Crystal record: TiAg3S4 (P-43m)

TiAg3S4 was derived from TiAg3Se4 (P-43m; itself a constructed crystal) by replacing Se by S.

VASP relaxed the cell in r2SCAN, with PBE PAW potentials (S, Ti_sv, Ag), a 450 eV cutoff, Gaussian smearing of 0.1 eV. That geometry also served for the hybrid HSE06 (VASP). A copy was also relaxed with PBEsol (VASP).

Computing times, on virtual CPUs of a shared Intel Xeon server
Method | k-points | One run
r2SCAN (VASP) | 6×6×6 | not given
r2SCAN (GPAW) | 6×6×6 | 5.4 min on 8 CPUs
PBEsol (VASP) | 6×6×6 | not given
SCAN (VASP) | 6×6×6 | not given
mBEEF (VASP) | 6×6×6 | not given
HSE06 (VASP) | 6×6×6 | not given
One run is the wall time to compute the 8-atom cell from scratch, at fixed geometry with those k-points, plus any analysis of its bands, orbitals and charges, which differs between methods. HSE06 (VASP) takes its exact exchange from every second k-point along each axis.

The formation energy's elemental references include the S8 molecule. HSE06 tends to make a metal's bands too wide and its moments too large, so a GGA is often nearer to measurement. The density of states is a broadened average over interpolated bands, and can be 20% or more from the value at the Fermi level itself.

The crystal is cubic (P-43m). Its primitive cell in JSON:
{"lattice_angstrom": [[6.0189, 0.0, 0.0], [0.0, 6.0189, 0.0], [0.0, 0.0, 6.0189]], "species": ["Ti", "S", "S", "S", "S", "Ag", "Ag", "Ag"], "fractional": [[0.5, 0.5, 0.5], [0.2801, 0.2801, 0.2801], [0.2801, 0.7199, 0.7199], [0.7199, 0.7199, 0.2801], [0.7199, 0.2801, 0.7199], [0.0, 0.5, 0.5], [0.5, 0.0, 0.5], [0.5, 0.5, 0.0]]}

Property | Method and value
Formation energy (eV/atom) | r2SCAN gives −0.581, PBEsol gives −0.492
Volume per atom (Å³) | r2SCAN gives 27.26, PBEsol gives 25.86
Bulk modulus (GPa) | PBEsol gives 31
Density of states at E_F (states/eV per atom) | r2SCAN gives 0.59, HSE06 gives 0.44, PBEsol gives 0.62
Shear modulus (GPa) | PBEsol gives 11
Debye temperature from elasticity (K) | PBEsol gives 185

It has no band gap in r2SCAN, and the states at the Fermi level are mainly S p and Ag d. It has none in HSE06 either.

At 0 K, PBEsol finds no imaginary vibration at the zone centre, though the machine-learned potential MACE-MPA-0 finds a vibration that is very soft or unstable.